Relaxed structures: LaAl0.75Sc0.25O3/AgSbO3 on LaAl0.75Sc0.25O3(001)

Each layer is strained to the substrate's lattice, and an alloy is one ordered cell. In a superlattice, the layers' middles were held while the interfaces relaxed.

Bulk AgSbO3, strained in its (001) plane, started from a⁻a⁻c⁺ tilts (AgSbO3), relaxed in r2SCAN:
{"group": "Pnma", "cell": {"a": 5.455, "b": 7.863, "c": 5.455}, "sites": [["Ag", "4c", 0.0173, 0.75, 0.4987], ["O", "4c", 0.0141, 0.25, 0.0753], ["O", "8d", 0.2098, 0.0392, 0.709], ["Sb", "4a", 0, 0, 0]]}
